Relaxed structures: PtTeSe on PtSTe

In the stack, the two sheets are strained by up to about 3% to share a cell.

The stack (Pt14S7Se7Te14), relaxed in r2SCAN+rVV10:
42
Lattice="10.0392 0 0 -5.0196 8.6942 0 0 0 22.9394" pbc="T T F"
S 4.301 0.828 7.019
S 0.715 2.069 7.019
S 7.171 3.312 7.019
S 3.587 4.553 7.018
S 0.001 5.797 7.019
S -3.585 7.038 7.02
S 2.869 8.279 7.019
Pt 0 -0.001 8.216
Pt 6.455 1.24 8.21
Pt 2.864 2.484 8.211
Pt -0.718 3.728 8.211
Pt 5.738 4.97 8.213
Pt 2.153 6.208 8.211
Pt -1.433 7.453 8.213
Te 2.154 0.41 9.633
Te 8.608 1.665 9.628
Te 5.015 2.896 9.616
Te 1.431 4.14 9.636
Te -2.151 5.385 9.633
Te 4.298 6.623 9.636
Te 0.724 7.862 9.628
Se 8.193 0.577 13.192
Se 1.742 1.835 13.188
Se 5.335 3.071 13.205
Se -1.118 4.306 13.189
Se 2.459 5.553 13.186
Se 6.051 6.793 13.185
Se -0.414 8.035 13.193
Pt 0.312 0.17 14.515
Pt 3.894 1.411 14.52
Pt 7.483 2.654 14.522
Pt 1.027 3.897 14.52
Pt 4.611 5.14 14.518
Pt -1.842 6.378 14.518
Pt 1.743 7.622 14.519
Te 6.046 0.998 15.963
Te -0.403 2.239 15.965
Te 3.179 3.483 15.965
Te 6.762 4.724 15.963
Te 0.308 5.966 15.968
Te 3.895 7.211 15.962
Te -2.559 8.448 15.961
